Relaxed surfaces of LaLuO3 (R3c)

Miller indices refer to the conventional cell with roughly a = 6.0 Å, c = 15.2 Å. A slab's termination, or an adsorbate's site, needn't be the most stable one. Unless it was free, the lattice is the bulk crystal's, which may come from another functional.

A (10-10) slab (14 La, 14 Lu and 42 O atoms), relaxed in r2SCAN with the first 30 atoms held:
70
Lattice="5.9277 0 0 0 14.7833 0 0 0 26.5062" pbc="T T F"
O 1.902 6.843 11.242
O 4.026 14.235 11.242
La 0 2.452 11.599
Lu 0 5.835 11.599
La 0 9.844 11.599
Lu 0 13.227 11.599
O 2.322 1.916 11.714
O 3.606 9.307 11.714
O 4.224 4.379 11.841
O 1.704 11.771 11.841
O 1.062 4.379 12.954
O 4.866 11.771 12.954
Lu 2.964 3.371 13.31
La 2.964 7.38 13.31
Lu 2.964 10.763 13.31
La 2.964 14.772 13.31
O 5.286 6.843 13.425
O 0.642 14.235 13.425
O 4.668 1.916 13.553
O 1.26 9.307 13.553
O 1.902 1.916 14.665
O 4.026 9.307 14.665
Lu 0 0.907 15.022
La 0 4.916 15.022
Lu 0 8.299 15.022
La 0 12.308 15.022
O 3.606 4.379 15.136
O 2.322 11.771 15.136
O 1.704 6.843 15.264
O 4.224 14.235 15.264
O 4.804 4.985 7.79
O 1.123 12.376 7.79
La 5.799 6.988 8.124
La 0.129 14.379 8.124
O 1.372 1.663 8.335
O 4.556 9.055 8.335
Lu 5.925 3.307 8.378
Lu 0.003 10.699 8.378
O 2.103 6.773 8.481
O 3.824 14.165 8.481
O 4.529 2.365 9.521
O 1.399 9.757 9.521
Lu 2.928 0.928 9.78
La 3.083 4.968 9.763
Lu 3 8.32 9.78
La 2.845 12.36 9.763
O 0.767 4.293 10.017
O 5.16 11.684 10.017
O 4.68 6.822 10.142
O 1.248 14.214 10.142
O 4.819 6.888 16.414
O 1.109 14.279 16.414
O 5.282 2.011 16.769
Lu 2.955 5.712 16.812
O 0.646 9.402 16.769
Lu 2.973 13.104 16.812
La 2.866 2.047 16.968
La 3.061 9.438 16.968
O 0.985 4.735 17.217
O 4.942 12.127 17.217
O 3.573 0.072 18.064
O 3.785 4.067 18.092
O 2.355 7.463 18.064
O 2.143 11.458 18.092
Lu 5.755 3.396 18.258
La 0.125 7.336 18.293
Lu 0.173 10.788 18.258
La 5.803 14.727 18.293
O 0.971 1.781 18.924
O 4.957 9.172 18.924

A (10-10) slab (20 La, 20 Lu and 60 O atoms), relaxed in r2SCAN with the first 40 atoms held:
100
Lattice="5.9277 0 0 0 14.7833 0 0 0 31.6398" pbc="T T F"
O 1.062 4.379 12.954
O 4.866 11.771 12.954
Lu 2.964 3.371 13.31
La 2.964 7.38 13.31
Lu 2.964 10.763 13.31
La 2.964 14.772 13.31
O 5.286 6.843 13.425
O 0.642 14.235 13.425
O 4.668 1.916 13.553
O 1.26 9.307 13.553
O 1.902 1.916 14.665
O 4.026 9.307 14.665
Lu 0 0.907 15.022
La 0 4.916 15.022
Lu 0 8.299 15.022
La 0 12.308 15.022
O 3.606 4.379 15.136
O 2.322 11.771 15.136
O 1.704 6.843 15.264
O 4.224 14.235 15.264
O 4.866 6.843 16.376
O 1.062 14.235 16.376
La 2.964 2.452 16.733
Lu 2.964 5.835 16.733
La 2.964 9.844 16.733
Lu 2.964 13.227 16.733
O 5.286 1.916 16.847
O 0.642 9.307 16.847
O 1.26 4.379 16.975
O 4.668 11.771 16.975
O 4.026 4.379 18.087
O 1.902 11.771 18.087
Lu 0 3.371 18.444
La 0 7.38 18.444
Lu 0 10.763 18.444
La 0 14.772 18.444
O 2.322 6.843 18.558
O 3.606 14.235 18.558
O 1.704 1.916 18.686
O 4.224 9.307 18.686
O 4.833 4.952 7.771
O 1.095 12.344 7.771
La 5.842 6.934 8.206
La 0.085 14.326 8.206
O 1.314 1.599 8.377
Lu 0.018 3.287 8.406
O 4.613 8.99 8.377
Lu 5.91 10.679 8.406
O 2.144 6.726 8.541
O 3.784 14.118 8.541
O 4.441 2.447 9.502
O 1.487 9.839 9.502
La 3.169 4.862 9.698
La 2.759 12.254 9.698
Lu 2.914 0.907 9.808
Lu 3.014 8.299 9.808
O 0.806 4.315 10.01
O 5.122 11.707 10.01
O 4.624 6.731 10.179
O 1.304 14.123 10.179
O 1.694 7.196 11.315
O 4.234 14.588 11.315
La 5.857 2.352 11.636
Lu 0.055 5.813 11.642
La 0.07 9.744 11.636
Lu 5.873 13.204 11.642
O 2.219 1.862 11.728
O 3.709 9.254 11.728
O 4.224 4.373 11.836
O 1.703 11.764 11.836
O 4.903 1.917 19.868
O 1.024 9.308 19.868
Lu 2.963 0.937 20.09
O 0.592 4.645 20.096
La 2.897 4.985 20.079
Lu 2.965 8.329 20.09
O 5.336 12.037 20.096
La 3.03 12.377 20.079
O 4.583 6.836 20.389
O 1.345 14.227 20.389
O 1.762 6.968 21.539
O 4.165 14.359 21.539
O 2.272 1.969 21.865
Lu 5.861 5.685 21.916
O 3.655 9.36 21.865
Lu 0.066 13.076 21.916
La 5.766 1.905 22.168
La 0.161 9.297 22.168
O 3.847 4.794 22.328
O 2.08 12.186 22.328
O 0.767 4.03 23.137
O 5.161 11.422 23.137
O 5.302 7.384 23.236
O 0.625 14.776 23.236
Lu 2.744 3.375 23.319
Lu 3.184 10.767 23.319
La 3.067 7.287 23.372
La 2.86 14.679 23.372
O 3.956 1.783 23.98
O 1.971 9.175 23.98
